Relaxed structures from a DFT study of the reaction N-H* + SiH3(NSi2H6) → N-SiH2(NSi2H6)* + H2 (first ligand exchange) on β-Si3N4(0001) with 6.0 NH2 and 6.0 NH per nm²

They can include metastable forms and reference structures, such as a clean host or a free molecule. Learned potentials proposed many of the starting structures, and made any amorphous part.

A slab (H52N70Si48), relaxed in r2SCAN+rVV10 with the first 60 atoms held:
170
Lattice="13.1581 0 0 -6.5791 11.3953 0 0 0 27.5" pbc="T T F"
H 10.907 0.976 6
H 6.859 1.361 6
H 1.971 1.461 6
H 4.328 4.775 6
H 0.28 5.159 6
H 8.55 5.26 6
H -2.251 8.573 6
H 6.859 8.958 6
H 1.971 9.058 6
H 4.546 1.866 6.36
H -0.657 2.727 6.36
H 9.269 3.005 6.359
H -2.033 5.664 6.36
H 5.922 6.525 6.36
H 2.689 6.803 6.359
H 4.546 9.463 6.36
H -0.657 10.323 6.36
H -3.89 10.602 6.359
N 8.772 0 7.197
Si 10.487 0.212 7.197
Si 7.731 1.379 7.197
Si 1.52 2.207 7.197
N -0.203 2.392 7.197
N 4.609 2.426 7.197
N 8.752 2.779 7.197
N 2.193 3.798 7.197
Si 3.908 4.011 7.197
Si 1.152 5.177 7.197
Si 8.099 6.006 7.197
N -1.97 6.225 7.197
N 6.376 6.191 7.197
N 2.173 6.577 7.197
N -4.386 7.597 7.197
Si -2.672 7.809 7.197
Si 7.731 8.975 7.197
Si 1.52 9.804 7.197
N -0.203 9.989 7.197
N 4.609 10.023 7.197
N -4.406 10.375 7.197
N 4.386 0 8.649
N 10.985 1.02 8.649
N 1.97 1.372 8.649
N 6.783 1.406 8.649
Si 5.059 1.591 8.649
Si -1.152 2.42 8.649
Si 9.251 3.586 8.649
N -2.193 3.799 8.649
N 4.406 4.818 8.649
N 0.203 5.205 8.649
N 8.549 5.171 8.649
Si -1.52 5.389 8.649
Si 5.427 6.218 8.649
Si 2.672 7.384 8.649
N 4.386 7.597 8.649
N -2.173 8.617 8.649
N 1.97 8.969 8.649
N 6.782 9.003 8.649
Si 5.059 9.188 8.649
Si -1.152 10.017 8.649
Si -3.908 11.183 8.649
Si 10.492 0.201 10.101
Si 7.738 1.39 10.103
Si 1.506 2.208 10.102
N -0.219 2.393 10.093
N 4.619 2.413 10.096
N 8.759 2.792 10.095
N 2.193 3.799 10.131
Si 3.914 3.998 10.102
Si 1.158 5.189 10.102
Si 8.085 6.006 10.102
N -1.962 6.211 10.094
N 6.36 6.191 10.094
N 2.181 6.592 10.095
N -4.386 7.596 10.13
Si -2.665 7.797 10.101
Si 7.739 8.987 10.101
Si 1.505 9.803 10.104
N -0.219 9.987 10.094
N 4.616 10.01 10.094
N -4.399 10.389 10.094
N 2.193 11.393 10.135
N 4.385 0.001 11.647
N 10.989 1.004 11.553
N 1.953 1.377 11.555
N 6.798 1.417 11.558
Si 5.078 1.586 11.557
Si -1.164 2.41 11.554
Si 9.243 3.601 11.558
N 10.963 3.799 11.649
N 4.411 4.802 11.556
N 0.215 5.223 11.557
N 8.529 5.174 11.557
Si -1.507 5.386 11.556
Si 5.417 6.206 11.556
Si 2.669 7.401 11.555
N -2.17 8.6 11.554
N 1.948 8.973 11.565
N 6.795 9.015 11.554
Si 5.077 9.186 11.552
Si -1.166 10.006 11.554
Si -3.913 11.199 11.556
N 4.387 7.599 11.652
N -0.151 2.43 12.929
N 4.569 2.453 12.939
N 8.748 2.725 12.94
N 6.42 6.217 12.938
N -2.022 6.252 12.936
N 2.19 6.513 12.941
N -0.159 10.026 12.934
N 4.567 10.06 12.931
N -4.408 10.323 12.937
Si 10.481 0.239 13.023
Si 7.719 1.364 13.029
Si 1.54 2.209 13.018
Si 3.902 4.022 13.019
Si 1.144 5.155 13.019
Si 8.115 6.005 13.021
Si -2.687 7.825 13.017
Si 7.721 8.961 13.019
Si 1.531 9.817 13.025
N 8.777 0.001 13.204
N 2.197 3.798 13.182
N 8.767 7.597 13.182
H 4.165 1.821 13.628
H 9.503 2.685 13.624
H -0.495 3.1 13.616
H -2.436 5.619 13.62
H 2.976 6.41 13.586
H 6.078 6.891 13.622
H 4.236 9.42 13.645
H -3.651 10.278 13.62
H -0.508 10.696 13.62
H 1.796 7.92 14.282
N 10.934 1.161 14.405
N 6.719 1.277 14.429
N 2.096 1.379 14.426
N 4.335 4.934 14.422
N 0.144 5.099 14.426
N 8.677 5.177 14.428
N -2.244 8.734 14.415
N 1.967 8.916 14.436
N 6.72 8.897 14.431
H 11.914 1.37 14.53
H -0.525 5.847 14.548
H -1.261 8.928 14.544
H 1.79 0.427 14.564
H 6.065 2.02 14.618
H 8.367 4.227 14.575
H 5.314 5.136 14.567
H 6.103 9.679 14.6
H 7.178 0.943 15.264
H 10.498 0.882 15.272
H 2.043 1.914 15.282
H 3.888 4.633 15.277
H 0.641 4.91 15.285
H 8.637 5.716 15.282
H -2.669 8.423 15.277
H 7.218 8.643 15.273
Si 2.508 9.314 15.994
H 3.746 10.143 15.985
H 2.793 8.027 16.682
H 9.043 1.292 16.81
H -0.262 8.262 16.779
H -1.249 10.469 16.909
N 1.409 10.258 16.968
Si -0.141 9.609 17.393
Si 8.567 0.274 17.784
H 7.429 0.851 18.547
H 3.101 11.383 18.725
H -0.274 9.473 18.868

A slab (H52N70Si48), relaxed in r2SCAN+rVV10 with the first 60 atoms held:
170
Lattice="13.1581 0 0 -6.5791 11.3953 0 0 0 27.5" pbc="T T F"
H 10.907 0.976 6
H 6.859 1.361 6
H 1.971 1.461 6
H 4.328 4.775 6
H 0.28 5.159 6
H 8.55 5.26 6
H -2.251 8.573 6
H 6.859 8.958 6
H 1.971 9.058 6
H 4.546 1.866 6.36
H -0.657 2.727 6.36
H 9.269 3.005 6.359
H -2.033 5.664 6.36
H 5.922 6.525 6.36
H 2.689 6.803 6.359
H 4.546 9.463 6.36
H -0.657 10.323 6.36
H -3.89 10.602 6.359
N 8.772 0 7.197
Si 10.487 0.212 7.197
Si 7.731 1.379 7.197
Si 1.52 2.207 7.197
N -0.203 2.392 7.197
N 4.609 2.426 7.197
N 8.752 2.779 7.197
N 2.193 3.798 7.197
Si 3.908 4.011 7.197
Si 1.152 5.177 7.197
Si 8.099 6.006 7.197
N -1.97 6.225 7.197
N 6.376 6.191 7.197
N 2.173 6.577 7.197
N -4.386 7.597 7.197
Si -2.672 7.809 7.197
Si 7.731 8.975 7.197
Si 1.52 9.804 7.197
N -0.203 9.989 7.197
N 4.609 10.023 7.197
N -4.406 10.375 7.197
N 4.386 0 8.649
N 10.985 1.02 8.649
N 1.97 1.372 8.649
N 6.783 1.406 8.649
Si 5.059 1.591 8.649
Si -1.152 2.42 8.649
Si 9.251 3.586 8.649
N -2.193 3.799 8.649
N 4.406 4.818 8.649
N 0.203 5.205 8.649
N 8.549 5.171 8.649
Si -1.52 5.389 8.649
Si 5.427 6.218 8.649
Si 2.672 7.384 8.649
N 4.386 7.597 8.649
N -2.173 8.617 8.649
N 1.97 8.969 8.649
N 6.782 9.003 8.649
Si 5.059 9.188 8.649
Si -1.152 10.017 8.649
Si -3.908 11.183 8.649
Si 10.492 0.201 10.102
Si 7.738 1.39 10.103
Si 1.505 2.208 10.102
N -0.22 2.392 10.095
N 4.618 2.413 10.095
N 8.761 2.791 10.095
N 2.193 3.799 10.13
Si 3.914 3.998 10.101
Si 1.159 5.189 10.103
Si 8.086 6.006 10.102
N -1.96 6.211 10.095
N 6.361 6.19 10.094
N 2.181 6.591 10.095
N -4.385 7.596 10.129
Si -2.665 7.797 10.101
Si 7.74 8.986 10.1
Si 1.505 9.803 10.103
N -0.219 9.988 10.094
N 4.616 10.01 10.094
N -4.4 10.39 10.094
N 2.192 11.393 10.132
N 4.383 0.003 11.645
N 10.988 1.002 11.557
N 1.951 1.378 11.557
N 6.796 1.421 11.557
Si 5.077 1.587 11.556
Si -1.163 2.408 11.558
Si 9.246 3.601 11.557
N 4.411 4.8 11.556
N 0.217 5.223 11.559
N 8.532 5.175 11.556
Si -1.504 5.386 11.558
Si 5.418 6.205 11.556
Si 2.67 7.4 11.555
N -2.17 8.601 11.554
N 1.946 8.97 11.562
N 6.797 9.013 11.554
Si 5.08 9.183 11.551
Si -1.168 10.008 11.552
Si -3.914 11.201 11.556
N -2.193 3.799 11.65
N 4.388 7.597 11.651
N -0.158 2.418 12.94
N 4.568 2.451 12.94
N 8.751 2.726 12.938
N 6.423 6.217 12.937
N -2.017 6.254 12.937
N 2.195 6.513 12.943
N -0.163 10.031 12.93
N 4.571 10.056 12.931
N -4.408 10.325 12.937
Si 10.477 0.231 13.022
Si 7.721 1.365 13.025
Si 1.537 2.207 13.022
Si 3.9 4.02 13.018
Si 1.144 5.157 13.022
Si 8.118 6.006 13.02
Si -2.683 7.827 13.018
Si 7.724 8.961 13.018
Si 1.526 9.819 13.02
N 8.773 0.001 13.183
N 2.195 3.797 13.183
N -4.387 7.597 13.181
H 4.156 1.818 13.625
H 9.503 2.69 13.626
H -0.504 3.084 13.629
H -2.425 5.623 13.626
H 2.987 6.397 13.578
H 6.083 6.894 13.619
H 4.252 9.414 13.649
H -3.653 10.281 13.621
H -0.509 10.696 13.62
H 1.847 7.922 14.26
N 10.912 1.118 14.435
N 6.73 1.287 14.434
N 2.1 1.38 14.43
N 4.332 4.937 14.419
N 0.149 5.104 14.432
N 8.678 5.177 14.428
N -2.243 8.735 14.418
N 1.962 8.925 14.432
N 6.728 8.891 14.431
H 1.79 0.43 14.575
H 11.888 1.319 14.597
H 6.068 2.03 14.6
H 8.363 4.229 14.572
H 5.31 5.145 14.565
H -0.512 5.856 14.568
H -1.263 8.943 14.551
H 6.106 9.665 14.612
H 10.436 0.84 15.282
H 7.212 1.013 15.28
H 2.056 1.92 15.282
H 3.882 4.647 15.275
H 0.645 4.896 15.288
H 8.634 5.716 15.282
H -2.664 8.411 15.278
H 7.225 8.625 15.27
Si 2.505 9.345 15.983
H 3.975 9.154 16.18
H 2.193 10.774 16.25
H -0.451 9.588 16.771
H -0.621 7.184 16.916
H 3.522 6.311 17.105
N 1.788 8.323 17.193
Si 0.079 8.381 17.456
Si 2.767 7.18 18.045
H 1.858 6.326 18.855
H -0.228 8.464 18.907
H 3.745 7.83 18.953

A slab (H52N70Si48), relaxed in r2SCAN+rVV10 with the first 60 atoms held:
170
Lattice="13.1581 0 0 -6.5791 11.3953 0 0 0 27.5" pbc="T T F"
H 10.907 0.976 6
H 6.859 1.361 6
H 1.971 1.461 6
H 4.328 4.775 6
H 0.28 5.159 6
H 8.55 5.26 6
H -2.251 8.573 6
H 6.859 8.958 6
H 1.971 9.058 6
H 4.546 1.866 6.36
H -0.657 2.727 6.36
H 9.268 3.005 6.359
H -2.033 5.664 6.36
H 5.922 6.525 6.36
H 2.69 6.803 6.359
H 4.546 9.463 6.36
H -0.657 10.323 6.36
H -3.89 10.602 6.359
N 8.772 0 7.197
Si 10.487 0.212 7.197
Si 7.731 1.378 7.197
Si 1.52 2.207 7.197
N -0.203 2.392 7.197
N 4.609 2.426 7.197
N 8.752 2.779 7.197
N 2.193 3.798 7.197
Si 3.908 4.011 7.197
Si 1.152 5.177 7.197
Si 8.099 6.006 7.197
N -1.97 6.225 7.197
N 6.376 6.19 7.197
N 2.173 6.577 7.197
N -4.386 7.597 7.197
Si -2.672 7.809 7.197
Si 7.731 8.975 7.197
Si 1.52 9.804 7.197
N -0.203 9.989 7.197
N 4.609 10.023 7.197
N -4.406 10.375 7.197
N 4.386 0 8.649
N 10.985 1.02 8.649
N 1.97 1.372 8.649
N 6.782 1.406 8.649
Si 5.059 1.591 8.649
Si -1.152 2.42 8.649
Si 9.251 3.586 8.649
N -2.193 3.798 8.649
N 4.406 4.818 8.649
N 0.203 5.205 8.649
N 8.549 5.171 8.649
Si -1.52 5.39 8.649
Si 5.427 6.218 8.649
Si 2.672 7.384 8.649
N 4.386 7.597 8.649
N -2.173 8.617 8.649
N 1.97 8.969 8.649
N 6.782 9.003 8.649
Si 5.059 9.188 8.649
Si -1.152 10.017 8.649
Si -3.908 11.183 8.649
Si 10.492 0.201 10.102
Si 7.737 1.39 10.104
Si 1.506 2.208 10.102
N -0.219 2.392 10.095
N 4.619 2.414 10.096
N 8.759 2.792 10.095
N 2.193 3.799 10.131
Si 3.914 3.998 10.102
Si 1.159 5.189 10.102
Si 8.086 6.006 10.103
N -1.962 6.212 10.095
N 6.36 6.19 10.095
N 2.183 6.59 10.095
N -4.386 7.597 10.13
Si -2.665 7.798 10.102
Si 7.739 8.987 10.101
Si 1.504 9.803 10.102
N -0.22 9.988 10.094
N 4.617 10.01 10.095
N -4.399 10.389 10.094
N 2.192 11.394 10.135
N 4.384 0.002 11.646
N 10.987 1.004 11.556
N 1.952 1.377 11.556
N 6.797 1.418 11.56
Si 5.078 1.587 11.558
Si -1.164 2.41 11.556
Si 9.244 3.601 11.558
N -2.194 3.799 11.649
N 4.411 4.801 11.557
N 0.215 5.222 11.556
N 8.53 5.175 11.558
Si -1.506 5.387 11.557
Si 5.418 6.206 11.557
Si 2.671 7.399 11.554
N -2.17 8.601 11.556
N 1.948 8.969 11.558
N 6.797 9.015 11.556
Si 5.079 9.186 11.553
Si -1.167 10.007 11.553
Si -3.913 11.2 11.556
N 4.389 7.599 11.652
N -0.155 2.424 12.935
N 4.568 2.452 12.941
N 8.75 2.724 12.939
N 6.422 6.218 12.941
N -2.019 6.253 12.937
N 2.193 6.51 12.94
N -0.16 10.026 12.931
N 4.567 10.059 12.932
N -4.407 10.324 12.938
Si 10.478 0.236 13.024
Si 7.72 1.364 13.03
Si 1.538 2.207 13.02
Si 3.899 4.02 13.019
Si 1.143 5.155 13.018
Si 8.117 6.008 13.022
Si -2.682 7.827 13.022
Si 7.724 8.962 13.021
Si 1.529 9.813 13.015
N 2.195 3.796 13.18
N -4.387 7.598 13.185
N 2.195 11.393 13.203
H 4.159 1.819 13.627
H 9.503 2.686 13.625
H -0.497 3.098 13.62
H -2.429 5.621 13.623
H 2.984 6.397 13.578
H 6.081 6.895 13.622
H 4.227 9.419 13.643
H -3.653 10.285 13.623
H -0.508 10.689 13.622
H 1.875 7.917 14.279
N 10.921 1.149 14.419
N 6.724 1.286 14.435
N 2.098 1.379 14.429
N 4.326 4.934 14.425
N 0.143 5.095 14.423
N 8.678 5.177 14.429
N -2.239 8.728 14.427
N 1.988 8.922 14.418
N 6.722 8.895 14.429
H 11.9 1.359 14.548
H 1.784 0.431 14.573
H 6.066 2.03 14.607
H 8.365 4.229 14.573
H 5.303 5.145 14.57
H -0.521 5.844 14.557
H -1.257 8.917 14.573
H 6.093 9.666 14.602
H 10.493 0.841 15.281
H 7.186 0.98 15.28
H 2.044 1.92 15.281
H 3.884 4.622 15.279
H 0.634 4.885 15.281
H 8.635 5.716 15.283
H -2.681 8.418 15.281
H 7.206 8.626 15.274
Si 2.443 9.436 15.969
H 3.833 9.984 16.022
H 4.944 7.339 16.45
H 1.54 10.499 16.494
H -0.131 8.008 16.888
N 2.469 8.082 17.058
H 0.974 5.901 17.341
Si 0.997 7.363 17.607
Si 4.004 7.482 17.59
H 3.777 6.152 18.215
H 4.634 8.366 18.604
H 0.805 7.544 19.07

A slab (H52N70Si48), relaxed in r2SCAN+rVV10 with the first 60 atoms held:
170
Lattice="13.1581 0 0 -6.5791 11.3953 0 0 0 27.5" pbc="T T F"
H 10.907 0.976 6
H 6.859 1.361 6
H 1.971 1.461 6
H 4.328 4.775 6
H 0.28 5.159 6
H 8.55 5.26 6
H -2.251 8.573 6
H 6.859 8.958 6
H 1.971 9.058 6
H 4.546 1.866 6.36
H -0.657 2.727 6.36
H 9.269 3.005 6.359
H -2.033 5.664 6.36
H 5.922 6.525 6.36
H 2.689 6.803 6.359
H 4.546 9.463 6.36
H -0.657 10.323 6.36
H -3.89 10.602 6.359
N 8.772 0 7.197
Si 10.487 0.212 7.197
Si 7.731 1.379 7.197
Si 1.52 2.207 7.197
N -0.203 2.392 7.197
N 4.609 2.426 7.197
N 8.752 2.779 7.197
N 2.193 3.798 7.197
Si 3.908 4.011 7.197
Si 1.152 5.177 7.197
Si 8.099 6.006 7.197
N -1.97 6.225 7.197
N 6.376 6.191 7.197
N 2.173 6.577 7.197
N -4.386 7.597 7.197
Si -2.672 7.809 7.197
Si 7.731 8.975 7.197
Si 1.52 9.804 7.197
N -0.203 9.989 7.197
N 4.609 10.023 7.197
N -4.406 10.375 7.197
N 4.386 0 8.649
N 10.985 1.02 8.649
N 1.97 1.372 8.649
N 6.783 1.406 8.649
Si 5.059 1.591 8.649
Si -1.152 2.42 8.649
Si 9.251 3.586 8.649
N -2.193 3.799 8.649
N 4.406 4.818 8.649
N 0.203 5.205 8.649
N 8.549 5.171 8.649
Si -1.52 5.389 8.649
Si 5.427 6.218 8.649
Si 2.672 7.384 8.649
N 4.386 7.597 8.649
N -2.173 8.617 8.649
N 1.97 8.969 8.649
N 6.782 9.003 8.649
Si 5.059 9.188 8.649
Si -1.152 10.017 8.649
Si -3.908 11.183 8.649
Si 10.492 0.2 10.102
Si 7.739 1.389 10.102
Si 1.505 2.208 10.102
N -0.219 2.392 10.094
N 4.616 2.413 10.094
N 8.762 2.79 10.093
N 2.192 3.8 10.132
Si 3.914 3.998 10.101
Si 1.158 5.189 10.102
Si 8.086 6.007 10.101
N -1.96 6.212 10.095
N 6.362 6.19 10.093
N 2.182 6.591 10.093
N -4.386 7.597 10.13
Si -2.664 7.798 10.102
Si 7.738 8.987 10.102
Si 1.504 9.8 10.11
N -0.22 9.987 10.097
N 4.614 10.008 10.095
N -4.401 10.39 10.094
N 2.192 11.391 10.135
Si 2.675 7.4 11.548
N 4.381 0.002 11.643
N 10.99 0.999 11.555
N 1.951 1.378 11.556
N 6.795 1.421 11.555
Si 5.076 1.585 11.554
Si -1.164 2.407 11.556
Si 9.248 3.602 11.554
N -2.191 3.8 11.647
N 4.414 4.797 11.555
N 0.219 5.231 11.561
N 8.53 5.173 11.554
Si -1.504 5.388 11.559
Si 5.419 6.204 11.553
N 4.39 7.596 11.643
N -2.169 8.6 11.555
N 1.938 8.966 11.576
N 6.793 9.018 11.555
Si 5.075 9.185 11.556
Si -1.169 10.009 11.557
Si -3.916 11.199 11.556
N -0.151 2.431 12.932
N 4.569 2.446 12.939
N 8.757 2.726 12.934
N 6.419 6.215 12.937
N -2.021 6.253 12.938
N 2.225 6.5 12.937
N -0.173 10.047 12.945
N 4.551 10.049 12.936
N -4.41 10.323 12.937
Si 10.471 0.23 13.022
Si 7.721 1.371 13.02
Si 1.541 2.209 13.02
Si 3.906 4.014 13.017
Si 1.151 5.158 13.02
Si 8.114 6.003 13.019
Si -2.692 7.824 13.016
Si 7.72 8.961 13.019
Si 1.517 9.818 13.04
N 8.767 0.003 13.193
N 2.2 3.797 13.183
N 8.763 7.594 13.176
H 3.037 6.343 13.542
H 4.164 1.814 13.628
H 9.513 2.682 13.616
H -0.498 3.097 13.62
H -2.431 5.621 13.624
H 6.082 6.895 13.617
H -3.653 10.274 13.619
H -0.518 10.732 13.617
H 4.199 9.422 13.655
H 2.04 7.903 14.083
N 10.933 1.148 14.402
N 6.735 1.313 14.437
N 2.099 1.378 14.427
N 4.339 4.93 14.418
N 0.156 5.118 14.428
N 8.677 5.175 14.426
N -2.269 8.737 14.415
N 1.975 8.879 14.423
N 6.719 8.892 14.428
H 11.913 1.35 14.532
H 1.791 0.427 14.566
H 6.091 2.074 14.593
H 8.371 4.224 14.569
H 5.317 5.142 14.559
H -0.509 5.869 14.551
H -1.292 8.944 14.554
H 6.084 9.66 14.591
H 10.482 0.899 15.269
H 7.266 1.099 15.272
H 2.049 1.914 15.283
H 3.893 4.636 15.275
H 0.653 4.928 15.288
H 8.633 5.712 15.281
H -2.692 8.416 15.275
H 7.213 8.644 15.275
Si 1.425 8.802 16.032
H 0.071 8.18 16.17
H -1.367 10.591 16.323
H 2.374 7.957 16.806
N 1.236 10.34 16.822
H 9.197 1.205 16.957
H 3.841 10.517 16.98
Si -0.347 10.801 17.374
Si 2.603 11.192 17.442
H 6.297 0.849 17.731
H -0.751 10.051 18.593
H 2.597 11.243 18.928
